Relaxed surfaces of Zr3N2 (R-3c)

Miller indices refer to the conventional cell with roughly a = 5.6 Å, c = 15.6 Å. A slab's termination, or an adsorbate's site, needn't be the most stable one. Unless it was free, the lattice is the bulk crystal's, which may come from another functional.

A (01-12) slab (12 N and 18 Zr atoms), relaxed in r2SCAN+rVV10:
30
Lattice="5.6345 0 0 0 6.1561 0 0 0 25.9815" pbc="T T F"
Zr 1.78 1.097 7.655
Zr 1.038 4.175 7.655
N 5.61 2.132 8.058
N 2.841 5.21 8.058
Zr 4.666 0.236 8.78
Zr 3.786 3.314 8.78
N 2.827 1.416 9.546
N 5.624 4.494 9.546
Zr 0.929 2.496 10.236
Zr 1.888 5.574 10.236
Zr 3.729 1.58 11.629
Zr 4.723 4.658 11.629
N 5.618 2.646 12.265
N 2.834 5.724 12.265
Zr 0.984 0.749 12.991
Zr 1.833 3.827 12.991
N 2.834 1.931 13.717
N 5.618 5.009 13.717
Zr 4.723 2.997 14.352
Zr 3.729 6.075 14.352
Zr 1.888 2.08 15.745
Zr 0.929 5.159 15.745
N 2.827 0.083 16.436
N 5.624 3.161 16.436
Zr 4.666 1.263 17.201
Zr 3.786 4.341 17.201
N 2.841 2.444 17.923
N 5.61 5.522 17.923
Zr 1.78 0.402 18.326
Zr 1.038 3.48 18.326

A (11-23) slab (20 N and 30 Zr atoms), relaxed in r2SCAN+rVV10:
50
Lattice="6.1561 0 0 2.5786 9.4125 0 0 0 27.3235" pbc="T T F"
N 7.473 6.484 8.015
N 2.669 2.65 8.525
Zr 3.719 0.766 8.583
Zr 5.592 6.924 8.572
N 4.553 8.925 8.598
Zr 4.654 3.717 8.661
Zr 0.788 1.493 8.936
Zr 1.624 4.601 8.944
Zr 2.621 7.811 8.886
N 5.726 5.159 9.878
N 4.998 2.026 9.957
Zr 2.949 2.553 10.993
Zr 3.818 5.727 10.986
Zr 4.683 8.804 11.011
N 2.639 7.699 11.081
N 1.91 4.566 11.203
Zr 5.16 0.268 11.392
Zr 6.063 3.446 11.394
Zr 6.888 6.511 11.396
N 3.145 0.818 12.38
N 4.999 7.053 12.469
Zr 2.985 7.612 13.394
Zr 1.247 1.384 13.482
Zr 2.073 4.444 13.477
N 6.223 3.351 13.643
N 5.508 0.181 13.681
Zr 4.328 2.148 13.842
Zr 6.081 8.5 13.846
Zr 5.169 5.332 13.93
N 2.431 2.714 14.943
N 3.155 5.891 14.854
Zr 5.668 0.086 15.93
Zr 6.572 3.264 15.931
Zr 7.422 6.434 15.927
N 6.244 8.378 16.12
N 5.515 5.246 16.243
Zr 2.626 0.979 16.33
Zr 3.471 4.14 16.312
Zr 4.336 7.218 16.338
N 0.578 1.506 17.366
N 2.428 7.785 17.446
Zr 4.788 2.039 18.387
Zr 5.533 5.133 18.437
Zr 6.53 8.344 18.379
Zr 1.856 2.766 18.741
N 3.601 4.019 18.726
Zr 3.5 9.228 18.662
N 2.907 0.882 18.798
Zr 2.562 6.021 18.752
N 6.838 6.461 19.309

A (10-14) slab (16 N and 24 Zr atoms), relaxed in r2SCAN+rVV10 with the first 14 atoms held:
40
Lattice="5.6345 0 0 0 8.3454 0 0 0 26.2292" pbc="T T F"
N 2.817 1.955 11.637
Zr 1.9 4.061 11.55
N 2.817 6.127 11.637
Zr 3.734 8.234 11.55
N 0 3.323 12.531
N 0 7.496 12.531
Zr 0.917 1.217 12.617
Zr 4.718 5.39 12.617
Zr 3.801 2.455 13.612
Zr 1.834 6.627 13.612
Zr 0.917 3.693 14.606
Zr 4.718 7.865 14.606
N 0 1.586 14.693
N 0 5.759 14.693
Zr 3.872 3.086 7.695
Zr 1.763 7.258 7.695
N 5.631 2.364 8.501
N 0.004 6.537 8.501
Zr 4.761 0.252 8.66
Zr 0.874 4.425 8.66
N 2.809 3.685 9.426
N 2.825 7.858 9.426
Zr 1.906 1.575 9.52
Zr 3.728 5.747 9.52
Zr 4.633 2.839 10.61
Zr 1.001 7.011 10.61
N 2.815 2.932 15.58
N 2.82 7.105 15.58
Zr 1.861 0.836 15.661
Zr 3.774 5.009 15.661
Zr 4.626 2.088 16.703
Zr 1.009 6.261 16.703
Zr 1.949 3.322 17.618
Zr 3.686 7.494 17.618
N 2.734 1.218 17.821
N 2.9 5.391 17.821
Zr 0.827 0.574 18.578
N 0.154 2.699 18.571
Zr 4.808 4.747 18.578
N 5.481 6.871 18.571

A (10-10) slab (28 N and 42 Zr atoms), relaxed in r2SCAN+rVV10:
70
Lattice="5.6345 0 0 0 15.6791 0 0 0 24.8366" pbc="T T F"
Zr 1.507 1.217 7.528
Zr 4.128 9.057 7.528
N 0.152 2.82 7.622
Zr 4.025 3.893 7.564
N 5.483 10.66 7.622
Zr 1.609 11.733 7.564
Zr 1.823 6.656 7.688
Zr 3.812 14.496 7.688
N 0.073 7.76 7.79
N 5.562 15.6 7.79
N 2.841 5.125 9.025
N 2.793 12.965 9.025
N 2.738 0.088 9.074
Zr 4.576 1.424 9.122
N 2.897 7.927 9.074
Zr 1.058 9.264 9.122
Zr 4.691 6.46 9.185
Zr 0.943 14.299 9.185
Zr 0.974 3.938 9.257
Zr 4.66 11.778 9.257
Zr 1.872 1.306 10.829
N 5.629 2.543 10.813
Zr 3.811 3.925 10.766
N 0.037 5.314 10.819
Zr 1.948 6.554 10.776
Zr 3.762 9.145 10.829
N 0.006 10.382 10.813
Zr 1.824 11.765 10.766
N 5.598 13.153 10.819
Zr 3.686 14.393 10.776
Zr 4.635 1.307 12.418
N 2.796 2.692 12.411
Zr 0.911 3.921 12.395
Zr 4.723 6.531 12.442
N 2.838 7.761 12.425
Zr 1 9.146 12.418
N 2.838 10.532 12.411
Zr 4.723 11.761 12.395
Zr 0.911 14.371 12.442
N 2.796 15.6 12.425
N 5.629 0.07 14.023
Zr 1.872 1.308 14.008
N 5.598 5.139 14.017
N 0.006 7.91 14.023
Zr 3.762 9.147 14.008
N 0.037 12.978 14.017
Zr 3.686 3.899 14.061
Zr 1.824 6.528 14.071
Zr 1.948 11.739 14.061
Zr 3.811 14.367 14.071
Zr 4.66 6.514 15.579
Zr 0.974 14.354 15.579
Zr 4.576 1.189 15.714
Zr 0.943 3.993 15.652
Zr 1.058 9.029 15.714
Zr 4.691 11.832 15.652
N 2.738 2.526 15.762
N 2.793 5.327 15.812
N 2.897 10.365 15.762
N 2.841 13.167 15.812
N 5.562 2.692 17.046
N 0.073 10.532 17.046
Zr 3.812 3.797 17.149
Zr 1.823 11.636 17.149
N 5.483 7.632 17.214
N 0.152 15.472 17.214
Zr 1.507 1.396 17.309
Zr 1.609 6.56 17.272
Zr 4.128 9.235 17.309
Zr 4.025 14.399 17.272

A (11-20) slab (16 N and 24 Zr atoms), relaxed in r2SCAN+rVV10:
40
Lattice="6.1561 0 0 0.999 8.2854 0 0 0 25.4192" pbc="T T F"
Zr 3.827 6.214 7.749
Zr 0.973 0.749 7.756
Zr 5.682 3.394 7.756
N 5.227 1.312 8.415
N 1.428 2.831 8.415
N 5.705 5.413 8.422
N 1.949 7.015 8.422
Zr 1.622 4.908 9.345
Zr 6.032 7.52 9.345
Zr 3.328 2.071 9.472
Zr 0.25 2.071 10.409
Zr 4.64 4.862 10.391
Zr 3.015 7.566 10.391
N 2.167 1.339 11.292
N 4.488 2.804 11.292
N 2.636 5.482 11.305
N 5.019 6.946 11.305
Zr 4.19 0.719 12.211
Zr 2.466 3.423 12.211
Zr 0.749 6.214 12.258
Zr 1.112 0.719 13.208
Zr 5.544 3.423 13.208
Zr 3.827 6.214 13.161
N 5.245 1.339 14.127
N 1.41 2.804 14.127
N 5.714 5.482 14.114
N 1.941 6.946 14.114
Zr 3.328 2.071 15.01
Zr 1.562 4.862 15.028
Zr 6.093 7.566 15.028
Zr 0.25 2.071 15.947
Zr 4.7 4.908 16.074
Zr 2.954 7.52 16.074
N 2.149 1.312 17.004
N 4.506 2.831 17.004
N 2.627 5.413 16.997
N 5.027 7.015 16.997
Zr 4.051 0.749 17.663
Zr 2.604 3.394 17.663
Zr 0.749 6.214 17.671

A (11-26) slab (24 N and 36 Zr atoms), relaxed in r2SCAN+rVV10:
60
Lattice="8.3454 0 0 -3.8042 8.9873 0 0 0 25.2484" pbc="T T F"
Zr 1.146 2.209 7.623
N 1.954 4.336 7.621
Zr -0.225 5.05 7.673
Zr -1.153 8.395 7.687
N 3.416 1.426 7.786
N 6.03 4.326 7.922
N 7.561 1.378 8.008
Zr 4.004 3.537 8.107
Zr 5.522 0.627 8.215
Zr 2.685 6.358 8.247
Zr 5.723 5.93 9.364
Zr 6.991 2.952 9.458
Zr 4.461 8.907 9.465
N 2.349 8.047 9.608
N 3.668 5.082 9.734
N -1.823 8.061 9.671
N -0.494 5.082 9.819
Zr 0.285 7.224 10.044
Zr 2.849 1.182 10.108
Zr 1.565 4.155 10.066
Zr 5.766 0.627 11.326
Zr 3.188 6.681 11.32
Zr 4.413 3.643 11.376
N 2.327 2.742 11.617
N 6.475 2.744 11.634
N -0.107 8.777 11.727
N 4.054 8.769 11.731
Zr -2.212 7.884 11.932
Zr 0.256 1.904 12.004
Zr -0.983 4.841 11.982
Zr 1.955 4.331 13.244
Zr 3.193 1.393 13.266
Zr 0.618 7.338 13.316
N -1.487 6.445 13.521
N 2.697 6.452 13.517
N -0.116 3.492 13.632
N 4.081 3.49 13.615
Zr 6.143 2.592 13.872
Zr 4.79 5.607 13.923
Zr 3.564 8.541 13.928
Zr -0.638 5.053 15.14
Zr 0.646 2.079 15.183
Zr -1.878 7.998 15.204
N 2.705 1.152 15.43
N 6.888 1.153 15.515
N 0.23 7.161 15.577
N 4.403 7.175 15.641
Zr 3.565 3.282 15.79
Zr 2.291 6.315 15.784
Zr 4.833 0.305 15.885
Zr 5.034 5.607 17.033
Zr 4.067 8.864 17.002
Zr 6.552 2.697 17.142
N 2.995 4.857 17.24
N 4.526 1.909 17.326
N -1.205 4.809 17.462
Zr 2.436 1.185 17.576
N 0.257 1.898 17.627
Zr 1.065 4.025 17.625
Zr -0.44 6.827 17.562
